Relaxed crystal structures

Ba4Cu3ReO12 (I4/mmm), relaxed in r2SCAN+U:
{"group": "I4/mmm", "cell": {"a": 8.33, "c": 7.654}, "sites": [["Ba", "8f", 0.25, 0.25, 0.25], ["Cu", "2a", 0, 0, 0], ["Cu", "4c", 0, 0.5, 0], ["Re", "2b", 0, 0, 0.5], ["O", "4d", 0, 0.5, 0.25], ["O", "4e", 0, 0, 0.2513], ["O", "8i", 0.269, 0, 0], ["O", "8j", 0.278, 0.5, 0]]}

Sr4Cu3ReO12 (I4/mmm), relaxed in r2SCAN+U:
{"group": "I4/mmm", "cell": {"a": 7.734, "c": 7.887}, "sites": [["Sr", "8f", 0.25, 0.25, 0.25], ["Cu", "2a", 0, 0, 0], ["Cu", "4c", 0, 0.5, 0], ["Re", "2b", 0, 0, 0.5], ["O", "4d", 0, 0.5, 0.25], ["O", "4e", 0, 0, 0.2653], ["O", "8i", 0.248, 0, 0], ["O", "8j", 0.2588, 0.5, 0]]}

Ba4Cu3O6(SO4) (I-43m), relaxed in r2SCAN+U:
{"group": "I-43m", "cell": {"a": 8.11}, "sites": [["Ba", "8c", 0.2217, 0.2217, 0.2217], ["S", "2a", 0, 0, 0], ["Cu", "6b", 0, 0.5, 0.5], ["O", "12d", 0.25, 0.5, 0], ["O", "8c", 0.8965, 0.8965, 0.8965]]}

Ba4Cu3O6(SeO3) (R3m), relaxed in r2SCAN+U:
{"group": "R3m", "cell": {"a": 11.504, "c": 6.762}, "sites": [["Ba", "3a", 0, 0, 0.464], ["Ba", "9b", 0.8405, 0.1595, 0.1581], ["Se", "3a", 0, 0, -0.045], ["Cu", "9b", 0.1678, 0.8322, 0.3368], ["O", "18c", 0.0015, 0.7562, 0.5053], ["O", "9b", 0.0742, 0.9258, 0.0744]]}

Ba4Cu3O6F2 (I4/mmm), relaxed in r2SCAN+U:
{"group": "I4/mmm", "cell": {"a": 7.701, "c": 8.142}, "sites": [["Ba", "8f", 0.25, 0.25, 0.25], ["Cu", "2b", 0, 0, 0.5], ["Cu", "4c", 0, 0.5, 0], ["O", "4d", 0, 0.5, 0.25], ["O", "8j", 0.245, 0.5, 0], ["F", "4e", 0, 0, 0.1776]]}

Ba4Cu3O6Se (Im-3m), relaxed in r2SCAN+U:
{"group": "Im-3m", "cell": {"a": 7.859}, "sites": [["Ba", "8c", 0.25, 0.25, 0.25], ["Se", "2a", 0, 0, 0], ["Cu", "6b", 0, 0.5, 0.5], ["O", "12d", 0.25, 0, 0.5]]}

Ba8Cu6I2O15 (Fm-3m), relaxed in r2SCAN+U:
{"group": "Fm-3m", "cell": {"a": 16.007}, "sites": [["Ba", "32f", 0.1222, 0.1222, 0.1222], ["Ba", "32f", 0.3746, 0.3746, 0.3746], ["Cu", "24e", 0.2514, 0, 0], ["Cu", "24d", 0, 0.25, 0.25], ["I", "4a", 0, 0, 0], ["I", "4b", 0.5, 0.5, 0.5], ["I", "8c", 0.25, 0.25, 0.25], ["O", "96j", 0, 0.1264, 0.2536], ["O", "24e", 0.116, 0, 0]]}

Ba4Cu3O6(CO3) (R3m), relaxed in r2SCAN+U:
{"group": "R3m", "cell": {"a": 11.414, "c": 6.635}, "sites": [["Ba", "3a", 0, 0, 0.45], ["Ba", "9b", 0.8434, 0.1566, 0.0821], ["C", "3a", 0, 0, -0.0439], ["Cu", "9b", 0.1667, 0.8333, 0.2606], ["O", "18c", 0.0004, 0.757, 0.4289], ["O", "9b", 0.0647, 0.9353, -0.0416]]}

Ba4Cu3O6(CO3) (Imm2), relaxed in r2SCAN+U:
{"group": "Imm2", "cell": {"a": 7.727, "b": 8.053, "c": 8.008}, "sites": [["Ba", "8e", 0.2459, 0.2524, 0], ["Cu", "2a", 0, 0, 0.2447], ["Cu", "2a", 0, 0, 0.7442], ["Cu", "2b", 0, 0.5, 0.7417], ["C", "2b", 0, 0.5, 0.2184], ["O", "2a", 0, 0, 0.4983], ["O", "2a", 0, 0, 0.9904], ["O", "2b", 0, 0.5, 0.0576], ["O", "4c", 0.2503, 0, 0.2409], ["O", "4d", 0, 0.2455, 0.7437], ["O", "4d", 0, 0.3607, 0.2953]]}

RaCuO2 (P42/mmc), relaxed in r2SCAN+U:
{"group": "P4_2/mmc", "cell": {"a": 4.029, "c": 7.885}, "sites": [["Ra", "2f", 0.5, 0.5, 0.25], ["Cu", "2a", 0, 0, 0], ["O", "2c", 0, 0.5, 0], ["O", "2e", 0, 0, 0.25]]}

RaCuO2 (P4/mmm), relaxed in r2SCAN+U:
{"group": "P4/mmm", "cell": {"a": 4.018, "c": 4.003}, "sites": [["Ra", "1d", 0.5, 0.5, 0.5], ["Cu", "1a", 0, 0, 0], ["O", "2f", 0, 0.5, 0]]}

BaCuO2 (P4/mmm), relaxed in r2SCAN+U:
{"group": "P4/mmm", "cell": {"a": 3.987, "c": 3.811}, "sites": [["Ba", "1d", 0.5, 0.5, 0.5], ["Cu", "1a", 0, 0, 0], ["O", "2f", 0, 0.5, 0]]}

BaCuO2 (P42/mmc), relaxed in r2SCANh:
{"group": "P4_2/mmc", "cell": {"a": 3.908, "c": 7.844}, "sites": [["Ba", "2f", 0.5, 0.5, 0.25], ["Cu", "2a", 0, 0, 0], ["O", "2c", 0, 0.5, 0], ["O", "2e", 0, 0, 0.25]]}
